Relaxed structures from a DFT study of N on O's site in amorphous Ga-Zn oxide (Ga:Zn = 1:2)

They can include metastable forms and reference structures, such as a clean host or a free molecule. Learned potentials proposed many of the starting structures, and made any amorphous part.

A periodic cell (Ga24NO83Zn48, charge +1), relaxed in r2SCAN:
156
Lattice="12.6149 0 0 0 12.6149 0 0 0 12.6149" pbc="T T T"
O 7.569 10.581 0.052
Zn 6.264 1.242 0.281
Zn 4.053 5.764 0.276
Ga 1.14 7.038 0.267
O 11.281 0.478 0.562
O 4.612 12.581 0.651
O 1.464 0.019 0.822
Zn 11.971 2.363 0.851
O 1.016 3.335 0.89
O 8.266 0.661 1.005
Zn 6.645 4.073 0.973
O 4.321 9.261 1.026
O 8.641 4.434 1.129
Zn 10.447 6.757 1.067
O 12.256 7.397 1.233
O 8.945 7.946 1.278
O 5.564 5.537 1.368
O 2.499 6.559 1.392
Ga 3.07 0.285 1.604
Ga 8.01 11.487 1.603
Zn 5.004 10.833 1.699
Zn 12.498 12.585 1.899
O 6.344 2.356 2.186
Zn 3.314 8.28 2.246
O 3.201 1.924 2.517
O 9.304 10.583 2.498
Ga 1.576 2.867 2.581
O 12.581 1.928 2.735
O 1.591 9.126 2.683
O 6.502 11.404 2.652
Ga 0.031 8.245 2.811
Zn 8.801 5.15 2.907
Ga 9.422 8.706 2.878
O 3.12 11.599 2.909
Zn 8.064 2.009 3.063
Zn 5.25 5.651 3.221
O 10.23 6.435 3.203
Ga 4.901 2.281 3.327
Zn 2.154 6.06 3.29
O 11.175 9.06 3.467
Zn 10.728 11.021 3.643
O 1.615 4.304 3.71
O 3.835 6.989 3.663
Zn 1.522 10.75 3.677
O 12.453 11.885 3.671
O 7.151 5.752 3.923
O 8.608 0.56 4.145
O 8.944 3.524 4.096
O 4.664 3.939 4.083
O 0.468 6.957 4.166
Zn 6.942 12.226 4.317
Zn 12.29 1.066 4.445
O 5.261 0.816 4.499
O 8.487 8.565 4.488
Zn 3.963 11.936 4.566
Ga 11.341 6.357 4.677
Ga 7.311 7.263 4.943
O 11.566 4.495 5.141
Zn 3.922 8.082 5.238
O 1.009 2.164 5.331
Ga 0.753 3.997 5.3
O 3.988 10.097 5.303
Ga 10.2 3.244 5.438
O 1.043 10.117 5.527
Zn 7.727 4.507 5.565
O 10.367 11.033 5.631
O 5.826 7.999 5.723
Zn 9.412 0.213 5.847
O 10.945 1.565 5.769
Zn 1.026 8.117 5.781
Ga 4.838 3.854 5.917
O 7.293 11.114 5.886
Zn 5.769 9.942 6.046
Zn 8.795 9.851 5.958
O 6.503 3.113 6.127
O 2.972 12.565 6.192
Ga 12.012 10.518 6.295
Zn 4.988 1.069 6.436
N 11.124 7.21 6.406
O 7.709 6.3 6.54
O 2.607 7.435 6.512
Ga 2.224 1.569 6.573
O 3.737 2.572 6.559
O 11.895 8.52 6.565
Zn 2.593 10.715 6.669
O 1.335 4.777 6.827
O 4.548 5.431 6.762
O 9.172 3.687 6.915
Ga 2.815 5.807 7.296
Zn 5.902 6.692 7.345
Zn 9.309 7.156 7.269
Zn 7.722 2.345 7.419
O 12.592 11.92 7.417
Zn 12.019 1.356 7.467
O 8.507 0.503 7.57
O 8.801 8.989 7.769
Zn 7.072 11.673 7.889
O 5.598 0.301 7.987
O 5.829 10.109 7.98
O 1.215 1.914 8.078
Zn 11.804 6.372 8.073
O 2.775 9.757 8.284
Zn 1.128 3.916 8.712
Zn 9.901 4.166 8.725
O 10.651 1.951 8.764
O 9.916 6.181 8.815
O 5.406 7.737 8.889
Ga 4.447 9.376 8.894
O 10.401 11.477 8.896
Zn 7.104 8.893 9.039
Ga 9.526 0.549 9.132
O 2.68 5.266 9.076
O 7.083 2.358 9.215
O 11.872 4.349 9.214
Ga 12.187 11.742 9.233
Ga 9.56 9.897 9.28
Ga 5.576 1.328 9.491
O 0.264 7.053 9.493
O 4.069 2.324 9.611
O 7.889 10.666 9.574
Zn 2.332 1.534 9.76
Zn 2.258 10.637 9.909
O 5.909 4.997 9.959
Zn 4.143 4.208 10.071
O 0.387 10.485 10.24
Zn 11.827 2.461 10.302
Zn 2.167 6.721 10.319
O 12.322 0.541 10.365
Zn 12.415 8.685 10.422
O 10.408 8.759 10.409
Ga 7.077 3.695 10.455
O 8.82 4.255 10.454
Zn 9.37 7.003 10.459
O 1.158 2.916 10.595
Zn 5.801 6.792 10.616
O 4.129 10.076 10.626
O 2.582 12.437 10.623
Zn 11.968 5.657 10.66
O 7.564 7.78 10.809
O 8.991 0.438 10.871
O 5.948 0.262 10.98
Zn 7.513 11.726 11.127
O 3.997 6.99 11.329
Zn 4.312 11.935 11.389
O 1.572 8.302 11.609
O 0.982 5.584 11.73
Zn 0.883 12.56 11.681
O 10.453 5.917 11.908
Ga 1.803 3.92 11.982
O 3.57 4.14 11.955
Zn 3.562 8.773 11.975
O 10.582 2.751 12.115
O 6.742 2.924 12.075
Ga 9.507 4.298 12.147
Ga 9.699 1.001 12.448
Zn 8.003 8.753 12.432

A periodic cell (Ga24NO83Zn48, charge +1), relaxed in HSE06:
156
Lattice="12.6149 0 0 0 12.6149 0 0 0 12.6149" pbc="T T T"
O 7.54 10.557 0.05
Zn 6.287 1.234 0.271
Zn 4.045 5.753 0.272
Ga 1.138 7.034 0.268
O 11.233 0.492 0.6
O 4.604 12.572 0.647
O 1.467 0.012 0.805
O 8.222 0.61 0.931
Zn 11.94 2.369 0.862
O 0.999 3.326 0.874
Zn 6.656 4.067 0.991
O 4.315 9.254 1.028
O 8.648 4.457 1.137
Zn 10.446 6.751 1.081
O 12.253 7.402 1.22
O 8.936 7.937 1.296
O 5.552 5.522 1.367
O 2.49 6.557 1.39
Ga 3.065 0.281 1.596
Ga 7.995 11.473 1.587
Zn 5.009 10.83 1.676
Zn 12.506 12.6 1.879
O 6.355 2.367 2.221
Zn 3.297 8.279 2.243
O 3.199 1.926 2.496
O 9.296 10.593 2.492
Ga 1.576 2.871 2.556
O 12.59 1.934 2.727
O 1.572 9.119 2.684
O 6.503 11.375 2.652
Ga 0.016 8.236 2.801
Zn 8.8 5.169 2.921
Ga 9.407 8.728 2.873
O 3.094 11.612 2.908
Zn 8.014 2.08 3.195
Zn 5.249 5.649 3.219
O 10.257 6.413 3.21
Ga 4.888 2.279 3.326
Zn 2.149 6.059 3.287
O 11.163 9.059 3.442
Zn 10.731 11.012 3.639
O 12.441 11.894 3.648
O 1.612 4.298 3.694
O 3.83 6.991 3.658
Zn 1.496 10.749 3.659
O 7.146 5.768 3.928
O 8.956 3.565 4.147
O 4.661 3.931 4.088
O 8.587 0.58 4.165
O 0.462 6.961 4.158
Zn 6.944 12.211 4.307
Zn 12.291 1.074 4.429
O 5.255 0.812 4.491
O 8.491 8.565 4.486
Zn 3.954 11.935 4.551
Ga 11.351 6.353 4.689
Ga 7.313 7.27 4.943
O 11.583 4.496 5.161
Zn 3.931 8.076 5.234
O 1.014 2.158 5.327
Ga 0.765 3.987 5.287
O 4 10.099 5.296
Ga 10.218 3.259 5.476
O 1.039 10.123 5.525
Zn 7.744 4.529 5.601
O 10.38 11.031 5.628
O 5.83 7.995 5.724
Zn 9.423 0.215 5.846
O 10.951 1.573 5.763
Zn 1.031 8.119 5.766
Ga 4.847 3.846 5.917
O 7.294 11.106 5.884
Zn 8.801 9.855 5.958
O 6.517 3.132 6.127
Zn 5.771 9.934 6.06
O 2.986 12.574 6.196
Ga 12.016 10.513 6.3
Zn 4.954 1.045 6.434
N 11.144 7.228 6.406
O 7.722 6.32 6.539
O 2.606 7.423 6.499
O 11.893 8.513 6.54
Ga 2.228 1.576 6.567
O 3.741 2.571 6.553
Zn 2.604 10.711 6.649
O 1.36 4.757 6.809
O 4.551 5.421 6.762
O 9.183 3.687 6.945
Ga 2.819 5.8 7.286
Zn 5.899 6.688 7.337
Zn 9.324 7.171 7.274
Zn 7.714 2.344 7.429
O 12.59 11.9 7.433
Zn 12.03 1.34 7.46
O 8.521 0.508 7.569
O 8.811 8.999 7.776
Zn 7.081 11.676 7.882
O 5.63 0.324 7.979
O 5.833 10.117 7.989
O 1.222 1.909 8.068
Zn 11.796 6.38 8.09
O 2.797 9.758 8.267
Zn 1.122 3.919 8.699
Zn 9.894 4.19 8.747
O 10.677 1.927 8.763
O 9.913 6.2 8.826
O 5.423 7.746 8.881
Ga 4.458 9.374 8.894
O 10.411 11.469 8.897
Zn 7.112 8.903 9.048
Ga 9.54 0.54 9.123
O 2.673 5.273 9.065
O 7.081 2.369 9.226
O 11.868 4.364 9.204
Ga 12.186 11.742 9.247
Ga 9.563 9.901 9.287
Ga 5.584 1.33 9.491
O 0.255 7.071 9.509
O 4.077 2.316 9.609
O 7.899 10.671 9.575
Zn 2.335 1.54 9.758
Zn 2.274 10.635 9.881
O 5.902 4.988 9.969
Zn 4.134 4.202 10.071
Zn 11.834 2.443 10.298
Zn 2.159 6.716 10.322
O 0.407 10.504 10.26
O 12.328 0.527 10.386
O 10.413 8.777 10.42
Ga 7.072 3.697 10.466
O 8.809 4.265 10.467
Zn 9.378 7.02 10.474
Zn 12.42 8.7 10.455
O 1.153 2.924 10.578
Zn 5.8 6.787 10.601
O 4.128 10.067 10.619
O 2.596 12.432 10.597
Zn 11.967 5.66 10.662
O 7.564 7.778 10.814
O 9.005 0.429 10.854
O 5.952 0.256 10.971
Zn 7.526 11.724 11.135
O 3.996 6.984 11.325
Zn 4.318 11.933 11.378
O 1.57 8.301 11.623
O 0.977 5.584 11.733
Zn 0.91 12.482 11.659
O 3.547 4.137 11.95
O 10.451 5.916 11.915
Ga 1.786 3.918 11.973
Zn 3.569 8.764 11.972
O 10.559 2.752 12.118
O 6.738 2.931 12.083
Ga 9.503 4.304 12.154
Ga 9.681 0.998 12.437
Zn 7.972 8.731 12.455

A periodic cell (Ga24NO83Zn48, net moment 1 μB), relaxed in r2SCAN:
156
Lattice="12.6149 0 0 0 12.6149 0 0 0 12.6149" pbc="T T T"
Zn 6.233 1.234 0.213
Ga 1.234 7.225 0.157
Zn 4.074 5.8 0.259
O 11.253 0.522 0.609
O 4.592 12.549 0.639
Zn 11.983 2.37 0.848
O 0.983 3.422 0.899
Zn 6.591 4.037 0.893
O 1.45 12.556 0.887
O 8.573 4.397 1.013
Zn 10.554 6.813 0.981
O 8.322 0.754 1.058
O 12.32 7.661 1.054
O 9.11 8.089 1.119
O 4.415 9.241 1.159
O 2.508 6.645 1.347
O 5.548 5.497 1.368
Ga 8.149 11.518 1.519
Ga 3.062 0.203 1.649
Zn 5.024 10.868 1.764
Zn 12.458 12.555 1.933
O 6.302 2.314 2.107
Zn 3.315 8.299 2.319
O 3.199 1.887 2.485
Ga 1.59 2.842 2.546
O 6.629 11.394 2.543
O 9.419 10.701 2.558
O 12.613 1.897 2.742
Ga 0.052 8.276 2.745
Ga 9.405 8.825 2.749
Zn 8.744 5.104 2.776
Zn 8.093 1.929 2.896
O 10.307 6.225 2.936
O 1.625 9.138 2.859
O 3.185 11.567 3.001
Zn 5.215 5.619 3.205
Zn 2.139 6.006 3.193
Ga 4.895 2.236 3.285
O 11.151 8.952 3.474
O 1.701 4.241 3.719
O 3.803 6.924 3.676
O 12.535 11.839 3.709
O 7.145 5.739 3.836
Zn 10.858 10.894 3.829
Zn 1.559 10.715 3.91
O 8.914 3.498 4.018
O 0.446 6.848 3.954
O 4.704 3.892 4.068
O 8.537 0.634 4.211
Zn 6.954 12.18 4.245
Ga 11.363 6.135 4.407
O 8.465 8.533 4.355
O 5.258 0.768 4.464
Zn 12.367 1.015 4.474
Zn 3.883 11.972 4.74
Ga 7.243 7.27 4.841
O 11.623 4.354 4.998
Ga 10.194 3.183 5.337
Ga 0.813 3.903 5.295
Zn 3.766 8.026 5.253
O 1.052 2.09 5.387
Zn 7.689 4.466 5.433
O 3.784 10.025 5.379
O 5.747 7.992 5.627
O 10.964 1.54 5.745
O 10.344 10.997 5.744
Zn 9.432 0.207 5.835
Zn 0.623 7.88 5.753
O 0.702 9.861 5.766
O 7.189 11.057 5.821
Ga 4.75 3.865 5.906
Zn 8.707 9.825 5.868
Zn 5.625 9.925 6.035
N 11.217 7.07 6.101
O 6.454 3.126 6.17
O 2.651 12.369 6.176
Zn 5.363 1.273 6.353
O 7.649 6.267 6.425
O 2.348 7.403 6.437
O 3.78 2.445 6.478
Ga 2.259 1.462 6.649
O 4.454 5.463 6.703
O 9.217 3.75 6.825
O 1.355 4.677 6.83
Zn 2.386 10.526 6.8
Ga 11.887 10.569 6.75
Zn 9.315 7.043 7.047
Ga 2.723 5.837 7.283
Zn 5.859 6.706 7.27
Zn 7.834 2.435 7.416
O 8.494 0.545 7.527
Zn 12.047 1.412 7.497
O 8.699 8.858 7.608
O 12.605 12.07 7.587
Zn 7.055 11.671 7.828
O 5.602 0.336 7.924
O 5.747 10.141 7.948
Zn 11.706 7.382 8.038
O 1.267 1.939 8.128
O 11.405 9.387 8.098
O 2.678 9.653 8.464
Zn 10.077 4.251 8.606
O 10.641 2.026 8.732
Zn 1.115 3.931 8.744
O 10.091 6.303 8.657
O 5.373 7.739 8.81
Zn 7.116 8.891 8.944
Ga 4.426 9.389 8.925
Ga 9.688 9.865 8.99
O 10.367 11.622 9.05
Ga 9.49 0.65 9.116
O 2.646 5.372 9.081
O 7.117 2.372 9.177
O 11.88 4.279 9.383
O 7.954 10.661 9.383
Ga 12.152 11.847 9.389
Ga 5.596 1.339 9.454
O 4.076 2.31 9.63
O 0.206 7.294 9.58
Zn 2.327 1.491 9.841
O 5.881 4.983 9.862
Zn 4.113 4.209 10.085
Zn 2.172 10.326 10.234
Zn 11.847 2.522 10.344
Zn 9.258 6.829 10.316
Zn 2.227 6.881 10.27
Ga 7.092 3.735 10.389
O 8.801 4.455 10.371
Zn 12.094 8.9 10.374
O 12.345 0.659 10.492
Zn 5.873 6.789 10.526
O 10.11 8.842 10.54
O 0.276 10.623 10.546
O 1.247 2.969 10.613
Zn 12.009 5.779 10.562
O 2.556 12.335 10.624
O 7.581 7.77 10.656
O 4.245 10.062 10.672
O 5.971 0.237 10.934
O 8.922 0.606 10.857
Zn 7.589 11.725 10.96
O 4.119 6.982 11.312
Zn 4.309 11.943 11.348
O 1.858 8.466 11.545
O 1.031 5.727 11.68
Zn 0.896 12.45 11.73
O 10.481 5.953 11.848
O 6.7 2.918 11.977
Ga 1.786 4.029 11.988
O 3.566 4.174 11.972
Zn 8.585 8.929 12.027
O 10.576 2.8 12.109
Ga 9.525 4.353 12.078
Zn 3.876 8.739 12.053
Ga 9.703 1.066 12.427
O 7.934 10.675 12.521

A periodic cell (Ga24NO83Zn48, net moment 1 μB), relaxed in HSE06:
156
Lattice="12.6149 0 0 0 12.6149 0 0 0 12.6149" pbc="T T T"
Zn 6.261 1.242 0.211
Zn 4.06 5.817 0.243
Ga 1.183 7.131 0.204
O 11.219 0.531 0.64
O 4.596 12.54 0.64
Zn 11.964 2.376 0.864
O 0.997 3.384 0.887
Zn 6.59 4.044 0.896
O 1.467 12.565 0.859
O 8.304 0.744 1.044
O 8.571 4.413 1.019
Zn 10.511 6.788 1.009
O 12.284 7.594 1.096
O 9.087 8.081 1.147
O 4.334 9.256 1.11
O 5.535 5.504 1.352
O 2.489 6.605 1.365
Ga 8.144 11.514 1.522
Ga 3.069 0.202 1.641
Zn 5.036 10.838 1.722
Zn 12.479 12.562 1.902
O 6.304 2.32 2.117
Zn 3.289 8.287 2.299
O 3.208 1.881 2.48
Ga 1.599 2.834 2.536
O 6.623 11.357 2.537
O 9.405 10.692 2.557
O 0.009 1.897 2.735
Zn 8.735 5.091 2.795
Ga 0.026 8.252 2.758
Ga 9.385 8.825 2.767
O 1.592 9.118 2.845
Zn 8.084 1.925 2.912
O 10.295 6.207 2.971
O 3.147 11.576 2.992
Zn 5.217 5.62 3.191
Zn 2.14 6 3.221
Ga 4.898 2.233 3.288
O 11.133 8.945 3.474
O 1.697 4.225 3.714
O 3.806 6.933 3.666
O 12.509 11.844 3.678
O 7.136 5.741 3.85
Zn 1.524 10.72 3.846
Zn 10.848 10.885 3.823
O 8.911 3.491 4.038
O 0.436 6.838 3.968
O 4.708 3.888 4.067
O 8.527 0.613 4.2
Zn 6.954 12.148 4.24
Ga 11.36 6.127 4.427
O 8.459 8.525 4.375
O 5.264 0.762 4.459
Zn 12.347 1.019 4.453
Zn 3.883 11.969 4.71
Ga 7.247 7.26 4.86
O 11.623 4.348 5.006
Zn 3.787 8.023 5.249
Ga 0.809 3.891 5.286
O 3.836 10.026 5.348
O 1.032 2.08 5.385
Ga 10.193 3.189 5.353
Zn 7.687 4.457 5.444
O 10.951 1.542 5.731
O 5.756 7.971 5.653
O 0.699 9.87 5.746
O 10.351 11.002 5.739
Zn 9.424 0.205 5.829
Zn 0.632 7.885 5.753
O 7.206 11.045 5.829
Ga 4.75 3.86 5.902
Zn 8.728 9.815 5.896
N 11.232 7.063 6.121
Zn 5.651 9.904 6.061
O 6.448 3.123 6.176
O 2.677 12.378 6.165
Zn 5.345 1.271 6.354
O 3.771 2.443 6.449
O 7.655 6.255 6.434
O 2.36 7.394 6.426
Ga 2.255 1.46 6.625
O 4.452 5.445 6.716
Zn 2.408 10.515 6.715
Ga 11.894 10.581 6.74
O 9.221 3.751 6.837
O 1.361 4.673 6.808
Zn 9.31 7.023 7.08
Ga 2.72 5.83 7.276
Zn 5.859 6.682 7.287
Zn 7.834 2.435 7.423
O 8.506 0.551 7.533
Zn 12.05 1.41 7.481
O 8.73 8.849 7.635
O 12.602 12.077 7.587
Zn 7.074 11.671 7.833
O 5.629 0.348 7.926
O 5.774 10.14 7.972
O 1.276 1.946 8.105
Zn 11.678 7.434 8.09
O 11.416 9.41 8.079
O 2.73 9.662 8.382
Zn 10.062 4.263 8.631
O 10.655 2.009 8.726
Zn 1.101 3.941 8.726
O 10.088 6.313 8.692
O 5.403 7.746 8.82
Ga 4.449 9.374 8.92
Zn 7.151 8.9 8.962
Ga 9.738 9.852 9.025
Ga 9.505 0.644 9.115
O 2.634 5.371 9.069
O 10.375 11.62 9.058
O 7.118 2.4 9.179
O 11.874 4.268 9.378
O 7.993 10.659 9.391
Ga 12.146 11.855 9.387
Ga 5.62 1.349 9.453
O 4.121 2.347 9.6
O 0.204 7.277 9.598
Zn 2.372 1.556 9.794
O 5.893 5.021 9.903
Zn 2.228 10.545 10.01
Zn 4.123 4.24 10.076
Zn 11.851 2.51 10.332
Zn 2.175 6.852 10.294
Ga 7.088 3.751 10.395
O 8.804 4.432 10.38
Zn 9.289 6.873 10.354
O 12.322 0.647 10.512
Zn 12.244 8.882 10.533
O 0.361 10.653 10.498
O 1.247 2.96 10.597
Zn 11.987 5.763 10.56
Zn 5.855 6.83 10.56
O 10.192 8.854 10.578
O 4.177 10.082 10.642
O 2.602 12.42 10.593
O 7.597 7.792 10.682
O 5.987 0.243 10.928
O 8.934 0.613 10.852
Zn 7.613 11.728 10.958
O 4.068 7.025 11.306
Zn 4.333 11.951 11.353
O 1.701 8.405 11.602
O 0.993 5.67 11.697
Zn 0.938 12.46 11.697
O 10.465 5.947 11.86
O 6.694 2.931 11.976
Ga 1.786 3.997 11.979
O 3.556 4.189 11.956
Zn 3.692 8.783 12.019
O 10.565 2.802 12.126
Ga 9.515 4.347 12.082
Zn 8.59 8.937 12.055
Ga 9.698 1.067 12.426
O 7.932 10.681 12.525

A periodic cell (Ga24NO83Zn48, charge -1), relaxed in r2SCAN:
156
Lattice="12.6149 0 0 0 12.6149 0 0 0 12.6149" pbc="T T T"
Zn 5.937 1.297 0.17
Ga 1.249 7.268 0.151
Zn 4.092 5.775 0.255
O 11.42 0.452 0.421
O 4.544 12.528 0.629
Zn 12.067 2.337 0.813
O 1.036 3.409 0.902
O 1.445 12.467 0.882
Zn 6.618 4.01 0.951
O 8.593 4.358 1.048
Zn 10.569 6.818 1.012
O 12.338 7.638 1.067
O 9.133 8.114 1.104
O 8.579 0.798 1.211
O 4.443 9.242 1.166
O 2.531 6.657 1.325
O 5.556 5.475 1.378
Ga 8.195 11.587 1.54
Ga 3.027 0.15 1.672
Zn 5.071 10.861 1.759
Zn 12.454 12.527 1.927
O 6.296 2.262 2.091
Zn 3.316 8.31 2.319
O 3.202 1.851 2.475
O 6.64 11.493 2.519
Ga 1.609 2.828 2.56
O 9.419 10.718 2.575
O 0.006 1.871 2.71
Ga 9.432 8.834 2.746
Zn 8.789 5.119 2.809
Ga 0.062 8.228 2.781
O 1.62 9.139 2.823
Zn 8.147 1.941 2.885
O 10.315 6.276 3.007
O 3.18 11.539 3.032
Zn 5.231 5.645 3.217
Zn 2.121 6.03 3.187
Ga 4.896 2.224 3.279
O 11.175 8.995 3.436
O 1.746 4.238 3.703
O 3.804 6.931 3.674
O 12.54 11.855 3.712
Zn 10.869 10.904 3.826
O 7.157 5.754 3.852
Zn 1.539 10.67 3.939
O 8.913 3.505 4.011
O 4.703 3.888 4.041
O 0.45 6.815 3.953
O 8.495 0.695 4.294
O 8.452 8.588 4.329
Zn 6.942 12.21 4.261
O 5.23 0.771 4.471
Zn 12.375 1.028 4.48
Ga 11.365 6.146 4.534
Zn 3.862 11.965 4.768
O 11.638 4.273 4.914
Ga 7.289 7.29 4.853
O 1.11 2.093 5.324
Ga 10.191 3.173 5.325
Ga 0.821 3.91 5.262
Zn 3.749 8.029 5.256
O 3.788 10.029 5.407
Zn 7.73 4.52 5.487
O 5.757 7.999 5.603
O 10.332 11.024 5.729
O 10.979 1.541 5.767
O 0.728 9.909 5.774
O 7.175 11.08 5.831
Zn 9.435 0.221 5.87
Ga 4.745 3.898 5.878
Zn 0.481 7.898 5.935
Zn 8.704 9.848 5.857
Zn 5.634 9.915 6.047
O 6.444 3.165 6.154
N 11.331 7.004 6.21
O 2.688 12.386 6.244
Zn 5.334 1.303 6.341
O 7.745 6.345 6.436
O 2.322 7.448 6.443
O 3.775 2.496 6.504
Ga 2.261 1.485 6.646
O 4.475 5.506 6.666
Ga 11.886 10.602 6.717
O 9.188 3.698 6.813
O 1.371 4.708 6.788
Zn 2.398 10.519 6.829
Zn 9.519 7.213 7.045
Zn 5.926 6.728 7.243
Ga 2.742 5.878 7.251
Zn 7.768 2.424 7.404
Zn 12.014 1.456 7.526
O 12.547 12.141 7.543
O 8.501 0.575 7.57
O 8.693 8.94 7.622
Zn 7.036 11.69 7.835
O 5.561 0.331 7.892
Zn 11.856 6.295 7.966
O 5.742 10.139 7.961
O 1.242 1.99 8.098
O 11.389 9.582 8.151
O 2.677 9.64 8.497
Zn 1.184 3.937 8.713
Zn 9.945 4.2 8.663
O 9.906 6.202 8.687
O 10.624 2.121 8.812
O 5.39 7.722 8.795
Ga 4.429 9.365 8.934
O 2.682 5.364 9.047
Zn 7.125 8.921 8.966
Ga 9.668 9.973 8.985
Ga 9.452 0.735 9.178
O 7.009 2.348 9.161
O 11.927 4.474 9.153
O 10.335 11.735 9.202
Ga 12.155 11.814 9.341
Ga 5.478 1.32 9.425
O 7.923 10.732 9.405
O 0.214 7.163 9.465
O 3.941 2.257 9.655
Zn 2.154 1.412 9.875
O 5.884 4.945 9.879
Zn 12.06 8.844 9.934
Zn 4.107 4.176 10.064
Zn 2.204 6.865 10.236
O 12.543 0.689 10.338
Zn 11.863 2.544 10.334
Zn 9.281 6.978 10.287
Zn 2.133 10.238 10.292
Ga 7.056 3.665 10.42
O 8.799 4.25 10.425
Zn 5.894 6.766 10.504
O 10.078 8.878 10.495
O 0.216 10.563 10.51
O 1.163 3.046 10.605
Zn 11.995 5.772 10.632
O 7.557 7.819 10.685
O 4.299 10.014 10.685
O 2.511 12.254 10.653
O 5.893 0.241 10.915
O 8.861 0.732 10.919
Zn 7.559 11.803 10.98
O 4.144 6.941 11.303
Zn 4.265 11.884 11.327
O 1.92 8.456 11.511
O 1.032 5.747 11.694
Zn 0.79 12.318 11.744
O 10.461 5.942 11.862
O 6.584 2.906 12.011
Ga 1.79 4.054 11.99
O 3.568 4.151 11.956
Zn 8.613 8.998 12.03
O 10.662 2.811 12.117
Ga 9.534 4.332 12.105
Zn 3.942 8.689 12.056
Ga 9.785 1.064 12.445
O 7.973 10.759 12.531

A periodic cell (Ga24NO83Zn48, charge -1), relaxed in HSE06:
156
Lattice="12.6149 0 0 0 12.6149 0 0 0 12.6149" pbc="T T T"
Ga 1.248 7.264 0.149
Zn 5.915 1.308 0.168
Zn 4.087 5.774 0.252
O 11.423 0.466 0.42
O 4.538 12.508 0.638
Zn 12.065 2.347 0.821
O 1.041 3.41 0.896
O 1.458 12.471 0.868
Zn 6.625 4.007 0.957
O 8.596 4.364 1.049
Zn 10.567 6.82 1.014
O 12.337 7.637 1.059
O 9.125 8.108 1.114
O 8.608 0.796 1.215
O 4.437 9.24 1.158
O 2.524 6.666 1.324
O 5.549 5.465 1.376
Ga 8.217 11.595 1.542
Ga 3.027 0.133 1.686
Zn 5.156 10.838 1.669
Zn 12.473 12.534 1.911
O 6.295 2.252 2.094
Zn 3.301 8.322 2.318
O 3.213 1.849 2.458
Ga 1.624 2.828 2.544
O 6.662 11.49 2.511
O 9.427 10.706 2.564
O 0.025 1.875 2.703
Ga 9.424 8.831 2.748
Zn 8.794 5.114 2.817
Ga 0.051 8.217 2.771
O 1.598 9.135 2.821
Zn 8.153 1.935 2.889
O 10.326 6.259 3.01
O 3.096 11.568 3.073
Zn 5.232 5.645 3.212
Zn 2.121 6.031 3.187
Ga 4.897 2.217 3.278
O 11.167 8.98 3.428
O 1.747 4.232 3.692
O 3.804 6.939 3.666
O 12.501 11.864 3.697
Zn 10.859 10.885 3.835
O 7.157 5.756 3.855
O 0.446 6.814 3.945
Zn 1.49 10.675 3.925
O 8.919 3.504 4.024
O 4.711 3.878 4.041
O 8.49 0.684 4.292
O 8.448 8.583 4.33
Zn 6.935 12.205 4.262
O 5.223 0.765 4.472
Zn 12.368 1.038 4.466
Ga 11.371 6.145 4.538
Zn 3.845 11.961 4.772
O 11.643 4.274 4.92
Ga 7.291 7.284 4.857
Ga 0.825 3.902 5.25
O 1.106 2.089 5.326
Ga 10.195 3.183 5.336
Zn 3.753 8.028 5.255
O 3.805 10.028 5.415
Zn 7.73 4.514 5.492
O 5.762 7.987 5.607
O 10.331 11.022 5.735
O 10.976 1.55 5.76
O 0.718 9.918 5.78
O 7.172 11.073 5.83
Zn 9.436 0.225 5.868
Ga 4.747 3.894 5.874
Zn 0.484 7.901 5.928
Zn 8.702 9.847 5.862
Zn 5.641 9.898 6.066
O 6.439 3.165 6.161
N 11.334 7.001 6.211
Zn 5.307 1.304 6.344
O 2.712 12.396 6.278
O 7.747 6.341 6.433
O 2.323 7.436 6.436
O 3.764 2.504 6.494
Ga 2.257 1.489 6.645
O 4.471 5.495 6.666
Ga 11.88 10.606 6.726
O 9.191 3.697 6.82
O 1.38 4.698 6.772
Zn 2.407 10.516 6.82
Zn 9.518 7.208 7.053
Ga 2.738 5.868 7.241
Zn 5.92 6.718 7.24
Zn 7.763 2.424 7.412
Zn 12.011 1.454 7.524
O 12.536 12.14 7.549
O 8.512 0.581 7.574
O 8.701 8.944 7.63
Zn 7.038 11.693 7.829
O 5.582 0.349 7.896
Zn 11.846 6.302 7.976
O 5.747 10.144 7.975
O 1.24 1.992 8.092
O 11.387 9.594 8.159
O 2.696 9.631 8.488
Zn 1.179 3.939 8.704
Zn 9.942 4.206 8.674
O 9.904 6.207 8.699
O 10.629 2.114 8.817
O 5.409 7.732 8.79
Ga 4.439 9.363 8.937
O 2.673 5.368 9.036
Zn 7.135 8.932 8.975
Ga 9.669 9.977 8.992
Ga 9.46 0.731 9.179
O 7.011 2.356 9.17
O 11.924 4.476 9.151
O 10.338 11.735 9.212
Ga 12.153 11.815 9.344
Ga 5.488 1.326 9.43
O 7.93 10.745 9.405
O 0.202 7.17 9.477
O 3.952 2.258 9.651
Zn 2.161 1.42 9.866
O 5.886 4.946 9.884
Zn 12.05 8.853 9.943
Zn 4.107 4.178 10.065
Zn 2.192 6.859 10.237
O 12.548 0.683 10.338
Zn 11.868 2.533 10.332
Zn 9.286 6.99 10.298
Zn 2.143 10.244 10.268
Ga 7.054 3.669 10.427
O 8.793 4.248 10.437
Zn 5.893 6.768 10.498
O 10.073 8.888 10.503
O 0.23 10.567 10.503
O 1.162 3.049 10.601
Zn 11.994 5.769 10.633
O 2.518 12.257 10.638
O 7.557 7.824 10.694
O 4.297 10.014 10.682
O 5.891 0.248 10.922
O 8.877 0.73 10.92
Zn 7.568 11.812 10.983
O 4.146 6.941 11.302
Zn 4.264 11.887 11.318
O 1.915 8.451 11.515
O 1.029 5.745 11.698
Zn 0.806 12.301 11.732
O 10.458 5.938 11.865
O 6.567 2.914 12.01
Ga 1.784 4.054 11.984
O 3.555 4.156 11.951
Zn 3.927 8.687 12.047
Zn 8.593 9 12.045
O 10.66 2.819 12.123
Ga 9.533 4.334 12.11
Ga 9.796 1.071 12.443
O 7.95 10.763 12.542
